Relaxed structures: P42/nmc Zn3P2(100) on P213 ZrOS(110)

1 cell of Zn3P2(100) on 2 of ZrOS(110), with [010] along [1-10]; the film is strained by +1.0% and +0.9% in the plane and −0.6% along its normal. The learned potential PET-MAD placed the film on the substrate, for up to three pairs of terminations. DFT then relaxed up to 6 Å on each side of the interface, with the rest of the substrate held and the rest of the film rigid, and the same atoms of each slab alone.

The interface (40 O, 48 P, 40 S, 72 Zn and 40 Zr atoms), relaxed in r2SCAN+rVV10:
240
Lattice="0 8.0724 0 -11.416 0 0 0 0 57.6" pbc="T T F"
S -6.292 6.307 7.177
S -0.584 6.307 7.177
S -11.142 2.587 7.67
S -5.434 2.587 7.67
O -9.07 5.165 7.948
O -3.362 5.165 7.948
Zr -6.689 0.52 8.196
Zr -0.981 0.52 8.196
O -8.203 1.991 8.488
O -2.495 1.991 8.488
Zr -7.566 4.045 8.508
Zr -1.858 4.045 8.508
Zr -10.346 5.971 9.22
Zr -4.638 5.971 9.22
O -10.777 8.054 9.217
O -5.069 8.054 9.217
Zr -9.594 1.511 9.923
Zr -3.886 1.511 9.923
O -6.249 4.804 9.885
O -0.541 4.804 9.885
S -8.102 7.425 9.974
S -2.394 7.425 9.974
S -9.03 4.021 10.617
S -3.322 4.021 10.617
S -6.206 2.026 11.224
S -0.498 2.026 11.224
O -9.108 1.268 11.938
O -3.4 1.268 11.938
Zr -6.712 4.633 11.931
Zr -1.004 4.633 11.931
S -10.937 6.715 11.934
S -5.229 6.715 11.934
Zr -7.54 0 12.507
Zr -1.832 0 12.507
O -8.022 6.054 12.699
O -2.314 6.054 12.699
O -10.876 4.036 13.189
O -5.168 4.036 13.189
Zr -10.394 2.018 13.381
Zr -4.686 2.018 13.381
O -6.248 0.764 13.953
O -0.54 0.764 13.953
S -8.089 3.367 13.953
S -2.381 3.367 13.953
Zr -9.584 5.482 13.953
Zr -3.876 5.482 13.953
S -9.035 0 14.622
S -3.327 0 14.622
S -6.181 6.054 15.302
S -0.473 6.054 15.302
Zr -6.73 0.572 15.971
Zr -1.022 0.572 15.971
S -10.943 2.687 15.971
S -5.235 2.687 15.971
O -9.102 5.291 15.971
O -3.394 5.291 15.971
Zr -7.54 4.036 16.543
Zr -1.832 4.036 16.543
O -8.022 2.018 16.735
O -2.314 2.018 16.735
O -10.876 0 17.225
O -5.168 0 17.225
Zr -10.394 6.054 17.417
Zr -4.686 6.054 17.417
Zr -9.584 1.446 17.989
Zr -3.876 1.446 17.989
O -6.248 4.8 17.989
O -0.54 4.8 17.989
S -8.089 7.404 17.989
S -2.381 7.404 17.989
S -9.035 4.036 18.658
S -3.327 4.036 18.658
S -6.181 2.018 19.338
S -0.473 2.018 19.338
O -9.102 1.254 20.007
O -3.394 1.254 20.007
Zr -6.73 4.609 20.007
Zr -1.022 4.609 20.007
S -10.943 6.723 20.007
S -5.235 6.723 20.007
Zr -7.54 0 20.58
Zr -1.832 0 20.58
O -8.022 6.054 20.771
O -2.314 6.054 20.771
O -10.876 4.036 21.262
O -5.168 4.036 21.262
Zr -10.388 2.026 21.428
Zr -4.693 2.015 21.433
O -6.264 0.769 22.022
O -0.547 0.78 22.003
S -8.089 3.371 22.018
S -2.39 3.37 22.018
Zr -3.871 5.484 22.05
Zr -9.584 5.489 22.055
S -9.055 0.004 22.712
S -3.334 0.003 22.724
S -0.485 6.099 23.34
S -6.183 6.086 23.363
Zr -6.775 0.557 24.041
Zr -1.01 0.554 24.003
S -10.906 2.64 23.98
S -5.204 2.651 23.98
O -9.108 5.317 24.065
O -3.402 5.323 24.095
Zr -1.782 4.049 24.592
Zr -7.511 4.059 24.594
O -7.962 2.022 24.827
O -2.23 1.988 24.835
O -11.035 0.007 25.421
O -5.297 0.009 25.39
Zr -4.71 6.054 25.522
Zr -10.453 6.008 25.57
Zr -3.937 1.514 25.897
O -6.109 4.669 25.906
O -0.481 4.709 25.87
Zr -9.688 1.499 25.958
S -8.222 7.518 26.265
S -2.581 7.515 26.431
S -8.977 3.954 26.645
S -3.186 3.941 26.778
Zn -5.462 3.938 27.705
P -11.212 2.004 28.158
P -5.411 1.677 28.255
P -11.225 6.048 28.295
Zn -7.046 7.897 28.275
Zn -1.231 4.09 28.433
Zn -3.816 7.829 28.445
P -5.439 6.115 28.498
Zn -0.839 0.009 28.805
Zn -9.885 4.098 28.761
Zn -10.024 1.67 30.215
Zn -3.796 1.977 30.254
Zn -3.772 5.951 30.343
Zn -10.06 6.459 30.287
P -8.325 8.065 30.255
Zn -6.826 2.095 30.396
P -8.249 3.947 30.353
P -2.607 3.955 30.365
P -2.549 8.029 30.448
Zn -6.879 5.843 30.453
Zn -1.01 3.947 32.034
Zn -0.894 7.993 32.172
P -5.412 1.926 32.297
P -11.105 1.978 32.326
Zn -9.424 3.947 32.337
P -5.437 6.037 32.328
Zn -7.11 8.039 32.282
P -11.097 5.932 32.35
Zn -4.152 3.984 32.507
Zn -4.13 8.015 32.591
Zn -9.816 1.687 34.305
Zn -1.395 1.957 34.312
Zn -6.638 2.256 34.312
P -8.246 3.985 34.309
P -2.594 3.955 34.311
Zn -6.686 5.756 34.306
Zn -1.367 5.939 34.313
Zn -9.802 6.269 34.314
P -8.226 8.019 34.311
P -2.495 7.978 34.309
Zn -4.207 3.977 36.035
Zn -4.096 8.001 36.036
P -5.408 1.914 36.324
P -11.147 2.009 36.269
Zn -9.473 3.985 36.272
P -11.122 5.967 36.278
P -5.434 6.029 36.318
Zn -7.08 8.008 36.326
Zn -1.037 3.994 36.563
Zn -0.927 8.02 36.561
Zn -9.919 1.673 38.284
Zn -3.746 1.978 38.285
Zn -6.736 2.239 38.286
P -8.33 3.981 38.286
P -2.645 4.029 38.285
Zn -6.75 5.727 38.283
Zn -3.771 6.069 38.284
Zn -9.868 6.246 38.289
P -8.312 8.018 38.287
P -2.546 8.052 38.283
Zn -1.039 3.995 40.007
Zn -0.929 8.018 40.007
P -5.41 1.92 40.25
P -5.432 6.035 40.248
Zn -7.08 8.011 40.248
P -11.15 2.008 40.297
Zn -9.477 3.988 40.3
P -11.122 5.966 40.301
Zn -4.21 3.984 40.538
Zn -4.099 8.008 40.536
Zn -9.816 1.687 42.257
Zn -1.395 1.957 42.264
Zn -6.638 2.256 42.264
P -8.246 3.985 42.261
P -2.594 3.955 42.262
Zn -6.686 5.756 42.258
Zn -1.367 5.939 42.264
Zn -9.802 6.269 42.266
P -8.226 8.019 42.262
P -2.495 7.978 42.261
Zn -4.207 3.977 43.987
Zn -4.096 8.001 43.988
P -11.147 2.009 44.221
Zn -9.473 3.985 44.224
P -11.122 5.967 44.23
P -5.408 1.914 44.275
P -5.434 6.029 44.269
Zn -7.08 8.008 44.277
Zn -1.037 3.994 44.514
Zn -0.927 8.02 44.512
Zn -9.922 1.649 46.221
Zn -3.703 1.973 46.172
Zn -6.755 2.254 46.186
P -2.608 4.004 46.231
Zn -6.779 5.713 46.218
Zn -3.765 6.019 46.221
Zn -9.912 6.329 46.209
P -2.59 8.022 46.173
P -8.372 3.96 46.271
P -8.272 8.011 46.266
P -5.34 1.874 48.148
Zn -1.218 3.879 48.148
P -11.268 5.963 48.128
Zn -1.264 8.009 48.097
Zn -9.667 4.042 48.234
P -5.458 5.946 48.23
Zn -7.116 0.07 48.278
P -11.154 1.902 48.253
Zn -4.205 3.981 48.747
Zn -4.283 7.901 48.871
Zn -6.894 2.829 49.447
Zn -9.767 6.828 49.527
Zn -7.226 5.702 49.748
Zn -9.411 1.66 49.778
Zn -1.598 1.909 49.923
Zn -1.642 5.928 49.913
P -2.552 3.912 50.335
P -2.523 7.962 50.311
P -8.589 3.907 50.41
P -8.057 7.925 50.466

The strained slab of P42/nmc Zn3P2(100) alone (48 P and 72 Zn atoms), relaxed in r2SCAN+rVV10:
120
Lattice="0 8.0724 0 -11.416 0 0 0 0 35.84" pbc="T T F"
P -11.235 2.119 6.778
P -11.227 5.819 6.781
P -5.419 1.779 6.864
P -5.423 6.16 6.864
Zn -9.75 3.965 6.998
Zn -4.801 3.97 7.187
Zn -6.914 8.007 7.163
Zn -4.03 8.004 7.152
Zn -0.518 8.004 7.219
Zn -1.053 3.972 7.472
Zn -10.11 1.693 8.787
P -8.234 3.963 8.761
Zn -10.105 6.239 8.791
P -8.47 8.004 8.845
Zn -6.783 2.141 8.913
P -2.846 3.975 8.92
Zn -6.796 5.798 8.912
P -2.398 8.006 8.872
Zn -3.791 1.844 8.991
Zn -3.801 6.102 8.994
Zn -1.155 3.961 10.662
Zn -0.823 7.994 10.654
Zn -9.398 3.961 10.801
Zn -7.206 8.022 10.817
P -5.478 1.882 10.885
P -11.171 2.031 10.915
P -11.162 5.891 10.921
P -5.492 6.043 10.883
Zn -4.283 3.973 11.136
Zn -4.181 7.994 11.206
Zn -9.873 1.675 12.862
Zn -1.451 1.945 12.869
Zn -6.695 2.244 12.869
P -2.651 3.943 12.868
P -8.303 3.973 12.866
Zn -6.743 5.744 12.863
Zn -1.424 5.926 12.869
Zn -9.859 6.257 12.871
P -8.282 8.007 12.867
P -2.552 7.965 12.866
Zn -4.263 3.964 14.592
Zn -4.153 7.989 14.593
P -11.203 1.997 14.826
Zn -9.53 3.973 14.829
P -11.179 5.954 14.835
P -5.465 1.902 14.88
P -5.49 6.017 14.875
Zn -7.137 7.996 14.882
Zn -1.094 3.982 15.119
Zn -0.984 8.007 15.117
Zn -9.975 1.661 16.84
Zn -3.803 1.966 16.842
Zn -6.792 2.226 16.843
P -8.387 3.968 16.843
P -2.702 4.017 16.842
Zn -6.806 5.715 16.84
Zn -3.827 6.057 16.841
Zn -9.925 6.234 16.846
P -8.369 8.006 16.844
P -2.602 8.04 16.84
Zn -1.096 3.983 18.564
Zn -0.986 8.006 18.563
P -5.466 1.908 18.807
P -5.488 6.023 18.805
Zn -7.137 7.998 18.805
P -11.207 1.996 18.854
Zn -9.534 3.975 18.856
P -11.179 5.954 18.858
Zn -4.266 3.972 19.095
Zn -4.155 7.996 19.093
Zn -9.873 1.675 20.814
Zn -1.451 1.945 20.82
Zn -6.695 2.244 20.82
P -2.651 3.943 20.819
P -8.303 3.973 20.817
Zn -6.743 5.744 20.814
Zn -1.424 5.926 20.821
Zn -9.859 6.257 20.822
P -8.282 8.007 20.819
P -2.552 7.965 20.818
Zn -4.263 3.964 22.544
Zn -4.153 7.989 22.545
P -5.465 1.902 22.832
P -11.203 1.997 22.778
Zn -9.53 3.973 22.781
P -11.179 5.954 22.787
P -5.49 6.017 22.826
Zn -7.137 7.996 22.834
Zn -1.094 3.982 23.071
Zn -0.984 8.007 23.069
Zn -3.76 1.961 24.729
Zn -6.812 2.242 24.743
P -2.647 8.01 24.73
Zn -9.978 1.636 24.778
P -8.429 3.948 24.827
P -2.664 3.991 24.788
Zn -6.835 5.701 24.775
Zn -3.822 6.007 24.778
Zn -9.969 6.317 24.765
P -8.328 7.999 24.823
P -5.397 1.862 26.705
Zn -1.274 3.866 26.705
P -11.325 5.951 26.685
Zn -1.321 7.997 26.654
Zn -7.173 0.057 26.835
P -11.211 1.89 26.81
Zn -9.724 4.03 26.791
P -5.515 5.933 26.787
Zn -4.262 3.969 27.304
Zn -4.34 7.889 27.428
Zn -6.951 2.817 28.004
Zn -9.824 6.816 28.084
Zn -9.467 1.648 28.334
Zn -7.282 5.69 28.304
Zn -1.655 1.897 28.479
Zn -1.699 5.916 28.469
P -2.609 3.9 28.892
P -2.58 7.95 28.868
P -8.646 3.895 28.967
P -8.114 7.912 29.022

The interface (40 O, 48 P, 40 S, 72 Zn and 40 Zr atoms), relaxed in r2SCAN+rVV10:
240
Lattice="0 8.0724 0 -11.416 0 0 0 0 57.6" pbc="T T F"
S -6.292 6.307 7.279
S -0.584 6.307 7.279
S -11.142 2.587 7.772
S -5.434 2.587 7.772
O -9.07 5.165 8.051
O -3.362 5.165 8.051
Zr -6.689 0.52 8.298
Zr -0.981 0.52 8.298
O -8.203 1.991 8.591
O -2.495 1.991 8.591
Zr -7.566 4.045 8.61
Zr -1.858 4.045 8.61
Zr -10.346 5.971 9.322
Zr -4.638 5.971 9.322
O -10.777 8.054 9.32
O -5.069 8.054 9.32
Zr -9.594 1.511 10.025
Zr -3.886 1.511 10.025
O -6.249 4.804 9.987
O -0.541 4.804 9.987
S -8.102 7.425 10.076
S -2.394 7.425 10.076
S -9.03 4.021 10.72
S -3.322 4.021 10.72
S -6.206 2.026 11.327
S -0.498 2.026 11.327
O -9.108 1.268 12.041
O -3.4 1.268 12.041
Zr -6.712 4.633 12.034
Zr -1.004 4.633 12.034
S -10.937 6.715 12.037
S -5.229 6.715 12.037
Zr -7.54 0 12.61
Zr -1.832 0 12.61
O -8.022 6.054 12.801
O -2.314 6.054 12.801
O -10.876 4.036 13.292
O -5.168 4.036 13.292
Zr -10.394 2.018 13.483
Zr -4.686 2.018 13.483
O -6.248 0.764 14.056
O -0.54 0.764 14.056
S -8.089 3.367 14.056
S -2.381 3.367 14.056
Zr -9.584 5.482 14.056
Zr -3.876 5.482 14.056
S -9.035 0 14.724
S -3.327 0 14.724
S -6.181 6.054 15.405
S -0.473 6.054 15.405
Zr -6.73 0.572 16.074
Zr -1.022 0.572 16.074
S -10.943 2.687 16.074
S -5.235 2.687 16.074
O -9.102 5.291 16.074
O -3.394 5.291 16.074
Zr -7.54 4.036 16.646
Zr -1.832 4.036 16.646
O -8.022 2.018 16.837
O -2.314 2.018 16.837
O -10.876 0 17.328
O -5.168 0 17.328
Zr -10.394 6.054 17.519
Zr -4.686 6.054 17.519
Zr -9.584 1.446 18.092
Zr -3.876 1.446 18.092
O -6.248 4.8 18.092
O -0.54 4.8 18.092
S -8.089 7.404 18.092
S -2.381 7.404 18.092
S -9.035 4.036 18.761
S -3.327 4.036 18.761
S -6.181 2.018 19.441
S -0.473 2.018 19.441
O -9.102 1.254 20.11
O -3.394 1.254 20.11
Zr -6.73 4.609 20.11
Zr -1.022 4.609 20.11
S -10.943 6.723 20.11
S -5.235 6.723 20.11
Zr -7.54 0 20.682
Zr -1.832 0 20.682
O -8.022 6.054 20.874
O -2.314 6.054 20.874
O -10.876 4.036 21.364
O -5.168 4.036 21.364
Zr -10.385 2.027 21.529
Zr -4.693 2.015 21.533
O -6.263 0.765 22.116
O -0.544 0.783 22.113
S -8.098 3.373 22.118
S -2.383 3.372 22.123
Zr -9.582 5.49 22.162
Zr -3.875 5.487 22.152
S -9.053 0.001 22.818
S -3.326 0.007 22.83
S -6.192 6.082 23.441
S -0.471 6.105 23.474
Zr -6.755 0.54 24.136
Zr -1.01 0.57 24.109
S -5.21 2.642 24.058
S -10.886 2.651 24.089
O -9.117 5.326 24.2
O -3.391 5.323 24.181
Zr -7.517 4.042 24.694
Zr -1.782 4.063 24.677
O -7.953 2.004 24.929
O -2.214 2.012 24.932
O -11.015 0.015 25.524
O -5.289 8.059 25.48
Zr -4.765 5.985 25.634
Zr -10.396 6.056 25.692
Zr -3.967 1.52 25.984
O -6.145 4.646 25.963
O -0.42 4.693 25.985
Zr -9.651 1.511 26.06
S -8.208 7.549 26.428
S -2.597 7.555 26.611
S -3.217 3.941 26.798
S -8.899 3.958 26.862
Zn -0.422 4.069 27.953
P -5.436 1.899 28.206
P -11.128 1.911 28.293
Zn -6.913 3.916 28.285
Zn -6.996 0.13 28.429
P -5.583 6.107 28.375
Zn -0.97 8.027 28.418
P -11.051 6.152 28.487
Zn -4.041 7.834 28.75
Zn -3.913 4.639 28.916
Zn -9.511 2.057 30.018
Zn -9.455 6.06 30.128
Zn -4.224 2.112 30.283
P -8.261 0.04 30.439
P -8.186 4.028 30.388
P -2.513 0.029 30.452
P -2.49 3.993 30.534
Zn -1.192 6.031 30.477
Zn -6.694 6.122 30.486
Zn -1.192 2.013 30.556
P -11.052 2.032 32.348
P -5.32 2.01 32.339
Zn -6.959 0.341 32.4
Zn -6.937 3.726 32.382
Zn -9.918 4.065 32.352
Zn -3.805 4.329 32.423
P -11.14 6.045 32.37
P -5.382 6.069 32.38
Zn -3.812 7.823 32.417
Zn -9.975 8.05 32.374
Zn -1.218 2.042 34.1
Zn -1.328 6.065 34.099
P -8.241 4.082 34.34
Zn -6.593 6.058 34.341
P -8.263 8.039 34.342
P -2.523 0.055 34.39
Zn -4.196 2.034 34.392
P -2.551 4.013 34.394
Zn -9.463 2.031 34.631
Zn -9.574 6.055 34.628
Zn -3.857 7.806 36.35
Zn -0.862 0.004 36.356
Zn -7.035 0.303 36.356
P -11.079 2.002 36.355
P -5.427 2.032 36.353
Zn -6.987 3.803 36.35
Zn -0.89 3.985 36.357
Zn -3.871 4.316 36.358
P -11.178 6.024 36.354
P -5.447 6.066 36.355
Zn -9.466 2.023 38.08
Zn -9.577 6.048 38.081
P -2.526 0.056 38.313
Zn -4.2 2.032 38.316
P -2.551 4.013 38.322
P -8.239 4.076 38.362
Zn -6.593 6.055 38.37
P -8.265 8.033 38.368
Zn -1.22 2.041 38.607
Zn -1.33 6.066 38.605
Zn -9.927 0.025 40.33
Zn -6.937 0.285 40.331
P -5.343 2.027 40.331
P -11.027 2.076 40.33
Zn -6.923 3.774 40.328
Zn -9.902 4.116 40.328
Zn -3.805 4.293 40.333
P -11.127 6.099 40.328
P -5.361 6.065 40.331
Zn -3.754 7.792 40.328
Zn -1.218 2.042 42.052
Zn -1.328 6.065 42.051
P -2.523 0.055 42.341
Zn -4.196 2.034 42.344
P -2.551 4.013 42.346
P -8.241 4.082 42.292
Zn -6.593 6.058 42.292
P -8.263 8.039 42.294
Zn -9.463 2.031 42.583
Zn -9.574 6.055 42.58
Zn -0.862 0.004 44.308
Zn -7.035 0.303 44.308
P -11.079 2.002 44.307
P -5.427 2.032 44.305
Zn -6.987 3.803 44.302
Zn -0.89 3.985 44.309
Zn -3.871 4.316 44.31
P -11.178 6.024 44.305
P -5.447 6.066 44.306
Zn -3.857 7.806 44.301
Zn -9.445 2.016 46.039
Zn -9.555 6.039 45.969
P -2.557 0.098 46.24
P -2.561 3.942 46.244
P -8.233 4.094 46.285
P -8.245 7.994 46.29
Zn -4.32 2.014 46.369
Zn -6.527 6.069 46.359
Zn -1.146 2.019 46.485
Zn -1.503 6.054 46.506
Zn -9.926 4.153 48.126
Zn -9.939 7.956 48.13
Zn -6.931 3.821 48.244
Zn -6.942 0.215 48.251
P -10.877 2.021 48.252
P -5.232 6.049 48.311
P -11.357 6.052 48.311
P -5.478 2.013 48.415
Zn -3.627 4.281 48.364
Zn -3.621 7.81 48.352
Zn -1.243 2.008 49.705
Zn -8.934 2.018 49.936
Zn -9.713 6.049 49.992
Zn -1.824 6.042 49.97
Zn -6.811 6.06 49.971
Zn -3.967 2.007 50.197
P -2.487 0.166 50.347
P -8.318 4.223 50.258
P -8.329 7.886 50.261
P -2.487 3.85 50.355

The strained slab of P42/nmc Zn3P2(100) alone (48 P and 72 Zn atoms), relaxed in r2SCAN+rVV10:
120
Lattice="0 8.0724 0 -11.416 0 0 0 0 35.84" pbc="T T F"
P -5.723 6.151 6.794
P -11.22 2.097 6.931
P -5.166 2.093 6.853
P -11.245 6.122 6.948
Zn -0.746 4.102 7.346
Zn -0.707 0.08 7.364
Zn -6.527 0.291 7.487
Zn -4.379 4.341 7.469
Zn -3.996 7.255 7.712
Zn -6.898 3.146 7.802
Zn -9.456 6.197 8.364
Zn -9.574 2.041 8.531
P -8.298 0.088 9.018
Zn -4.132 1.956 9.039
P -2.647 4.119 9.013
Zn -6.635 5.943 8.991
Zn -1.175 2.127 9.105
P -8.421 4.146 9.113
P -2.512 0.03 9.153
Zn -1.087 6.066 9.158
P -11.191 2.029 11.033
P -5.415 2.03 11.012
Zn -3.863 4.349 11.048
P -5.5 6.072 11.015
Zn -10.052 0.006 11.075
Zn -7.023 0.285 11.058
Zn -7.016 3.755 11.083
Zn -10.052 4.043 11.091
P -11.192 6.059 11.101
Zn -3.836 7.729 11.09
Zn -1.319 2.045 12.767
Zn -1.429 6.068 12.766
P -8.342 4.085 13.007
Zn -6.694 6.061 13.007
P -8.364 8.043 13.009
P -2.623 0.059 13.057
Zn -4.296 2.038 13.059
P -2.652 4.016 13.061
Zn -9.564 2.035 13.298
Zn -9.675 6.059 13.295
Zn -0.963 0.007 15.023
Zn -7.136 0.307 15.023
P -11.18 2.006 15.022
P -5.528 2.035 15.02
Zn -7.088 3.807 15.017
Zn -0.991 3.989 15.024
Zn -3.972 4.32 15.025
P -11.279 6.028 15.021
P -5.548 6.069 15.022
Zn -3.957 7.81 15.016
Zn -9.567 2.027 16.747
Zn -9.678 6.051 16.747
P -2.627 0.059 16.98
Zn -4.301 2.036 16.983
P -2.652 4.017 16.989
P -8.34 4.08 17.029
Zn -6.694 6.059 17.037
P -8.366 8.037 17.035
Zn -1.32 2.045 17.274
Zn -1.431 6.07 17.272
Zn -10.028 0.028 18.997
Zn -7.038 0.289 18.997
P -5.444 2.031 18.997
P -11.128 2.08 18.996
Zn -7.024 3.777 18.994
Zn -10.003 4.12 18.995
Zn -3.906 4.297 19
P -11.228 6.102 18.995
P -5.462 6.069 18.998
Zn -3.855 7.796 18.995
Zn -1.319 2.045 20.718
Zn -1.429 6.068 20.718
P -2.623 0.059 21.008
Zn -4.296 2.038 21.011
P -2.652 4.016 21.012
P -8.342 4.085 20.959
Zn -6.694 6.061 20.959
P -8.364 8.043 20.961
Zn -9.564 2.035 21.25
Zn -9.675 6.059 21.247
Zn -0.963 0.007 22.975
Zn -7.136 0.307 22.975
P -11.18 2.006 22.974
P -5.528 2.035 22.972
Zn -7.088 3.807 22.969
Zn -0.991 3.989 22.975
Zn -3.972 4.32 22.977
P -11.279 6.028 22.972
P -5.548 6.069 22.973
Zn -3.957 7.81 22.968
Zn -9.656 6.042 24.636
Zn -9.546 2.019 24.706
P -2.658 0.101 24.907
P -2.662 3.945 24.911
Zn -4.421 2.017 25.035
P -8.334 4.098 24.951
Zn -6.628 6.073 25.026
P -8.345 7.997 24.957
Zn -1.247 2.023 25.152
Zn -1.604 6.058 25.172
Zn -10.027 4.157 26.793
Zn -10.04 7.96 26.797
Zn -7.043 0.219 26.918
P -10.978 2.025 26.919
Zn -7.032 3.825 26.911
Zn -3.727 4.285 27.031
P -5.333 6.053 26.978
P -0.042 6.055 26.978
Zn -3.721 7.813 27.019
P -5.578 2.016 27.082
Zn -1.344 2.012 28.371
Zn -9.035 2.022 28.603
Zn -1.925 6.046 28.636
Zn -6.912 6.063 28.638
Zn -9.814 6.052 28.659
Zn -4.068 2.011 28.864
P -8.419 4.226 28.924
P -8.43 7.89 28.928
P -2.588 0.169 29.014
P -2.588 3.853 29.022
